Relaxed structures: Fm-3m Ag(100) on I41/amd YSi2(001)

9 cells of Ag(100) on 5 of YSi2(001), with [01-1] along [2-10]; the film is strained by +2.1% and +2.1% in the plane and −2.9% along its normal. The learned potential PET-MAD placed the film on the substrate, for up to three pairs of terminations. DFT then relaxed up to 6 Å on each side of the interface, with the rest of the substrate held and the rest of the film rigid, and the same atoms of each slab alone.

The interface (Ag54Si40Y20), relaxed in r2SCAN+rVV10:
114
Lattice="3.9527 7.9054 0 -7.9054 3.9527 0 0 0 38.4" pbc="T T F"
Si -5.926 3.947 6.872
Si -1.973 3.947 6.872
Si -5.926 7.899 6.872
Si -1.973 7.9 6.872
Si 1.979 7.9 6.872
Y -3.948 1.973 7.968
Y 0.004 1.974 7.968
Y -3.948 5.926 7.968
Y 0.004 5.926 7.968
Y -3.948 9.879 7.968
Si -5.926 3.949 9.16
Si -1.973 3.949 9.16
Si -5.926 7.902 9.16
Si -1.973 7.902 9.16
Si 1.98 7.902 9.16
Si -1.973 1.973 10.409
Si -5.926 5.926 10.409
Si -1.973 5.926 10.409
Si 1.98 5.926 10.409
Si -1.973 9.879 10.409
Y -3.953 3.951 11.6
Y 0 3.952 11.6
Y -3.953 7.904 11.6
Y 0 7.904 11.6
Y 3.953 7.904 11.6
Si -1.976 1.976 12.718
Si -5.929 5.929 12.718
Si -1.976 5.929 12.718
Si 1.976 5.929 12.718
Si -1.976 9.882 12.718
Si -3.953 1.976 13.97
Si 0 1.976 13.97
Si -3.953 5.929 13.97
Si 0 5.929 13.97
Si -3.953 9.882 13.97
Y 1.971 3.947 15.125
Y -5.925 3.959 15.125
Y -1.977 3.953 15.139
Y -1.972 7.898 15.114
Y 1.971 7.914 15.114
Si -3.925 2.004 16.313
Si -0.008 2.038 16.305
Si -3.947 5.868 16.305
Si -0.03 5.902 16.313
Si -3.954 9.882 16.278
Si 0.001 0.029 17.477
Si -3.956 7.877 17.478
Si -0.001 7.906 17.503
Si -3.928 3.937 17.636
Si -0.027 3.969 17.635
Y -5.93 5.929 18.546
Y 1.976 5.958 18.507
Y -1.979 9.853 18.509
Y -1.937 1.956 18.67
Y -2.018 5.951 18.67
Si -7.762 3.89 19.755
Si -0.002 7.907 19.784
Si -4.098 7.964 19.756
Si -4.004 3.849 19.955
Si 0.047 4.06 19.954
Ag 2.277 7.644 21.323
Ag -2.287 8.17 21.33
Ag 0.409 2.011 21.383
Ag -4.377 5.892 21.395
Ag -6.048 3.236 21.49
Ag -1.978 3.957 21.52
Ag 2.092 4.671 21.486
Ag -0.282 6.201 21.561
Ag 0.279 9.616 21.56
Ag -3.955 9.891 23.369
Ag -1.478 1.869 23.509
Ag -2.473 6.047 23.51
Ag -4.006 3.544 23.585
Ag 0.057 4.371 23.585
Ag -6.658 4.71 23.703
Ag 1.233 7.139 23.736
Ag -5.19 7.173 23.708
Ag -1.234 8.687 23.738
Ag -1.974 3.96 25.556
Ag 2.006 5.226 25.603
Ag -0.669 6.557 25.647
Ag 3.262 7.871 25.584
Ag -3.256 7.957 25.588
Ag 0.671 9.269 25.647
Ag -2.004 10.604 25.602
Ag 0.619 2.62 25.661
Ag -4.566 5.301 25.659
Ag -1.316 1.985 27.614
Ag -3.951 3.302 27.614
Ag -6.586 4.62 27.614
Ag 0.002 4.62 27.614
Ag -2.633 5.937 27.614
Ag -5.268 7.255 27.614
Ag 1.319 7.255 27.614
Ag -1.316 8.572 27.614
Ag -3.951 9.89 27.614
Ag 0.658 2.642 29.606
Ag -1.977 3.96 29.606
Ag -4.612 5.277 29.606
Ag 1.975 5.278 29.606
Ag -0.66 6.595 29.606
Ag -3.295 7.913 29.606
Ag 3.293 7.913 29.606
Ag 0.658 9.23 29.606
Ag -1.977 10.548 29.606
Ag -1.319 1.986 31.55
Ag -3.954 3.303 31.55
Ag -6.59 4.621 31.55
Ag -0.002 4.621 31.55
Ag -2.637 5.938 31.55
Ag -5.272 7.256 31.55
Ag 1.316 7.256 31.55
Ag -1.319 8.573 31.55
Ag -3.954 9.891 31.55

The strained slab of Fm-3m Ag(100) alone (Ag54), relaxed in r2SCAN+rVV10:
54
Lattice="3.9527 7.9054 0 -7.9054 3.9527 0 0 0 23.04" pbc="T T F"
Ag 0.661 2.646 6.574
Ag -1.975 3.964 6.574
Ag -4.609 5.281 6.574
Ag 1.979 5.28 6.574
Ag -0.654 6.602 6.575
Ag -3.291 7.916 6.573
Ag 3.298 7.916 6.574
Ag 0.664 9.234 6.575
Ag -1.971 10.551 6.573
Ag -1.313 1.987 8.509
Ag -3.95 3.305 8.509
Ag -6.584 4.622 8.508
Ag 0.002 4.622 8.508
Ag -2.631 5.94 8.508
Ag -5.267 7.257 8.508
Ag 1.324 7.257 8.509
Ag -1.314 8.575 8.509
Ag -3.948 9.892 8.508
Ag 0.663 2.645 10.498
Ag -1.972 3.964 10.499
Ag -4.608 5.281 10.498
Ag 1.98 5.28 10.498
Ag -0.654 6.599 10.498
Ag -3.291 7.915 10.499
Ag 3.298 7.915 10.499
Ag 0.664 9.233 10.498
Ag -1.972 10.55 10.499
Ag -1.313 1.986 12.513
Ag -3.948 3.304 12.513
Ag -6.583 4.621 12.513
Ag 0.005 4.621 12.513
Ag -2.63 5.939 12.513
Ag -5.266 7.256 12.513
Ag 1.322 7.256 12.513
Ag -1.313 8.574 12.513
Ag -3.948 9.891 12.513
Ag 0.661 2.644 14.506
Ag -1.974 3.961 14.506
Ag -4.61 5.279 14.506
Ag 1.978 5.279 14.506
Ag -0.657 6.596 14.506
Ag -3.292 7.914 14.506
Ag 3.296 7.914 14.506
Ag 0.661 9.232 14.506
Ag -1.974 10.549 14.506
Ag -1.317 1.987 16.449
Ag -3.952 3.304 16.449
Ag -6.587 4.622 16.449
Ag 0.001 4.622 16.449
Ag -2.634 5.94 16.449
Ag -5.269 7.257 16.449
Ag 1.319 7.257 16.449
Ag -1.316 8.575 16.449
Ag -3.952 9.892 16.449
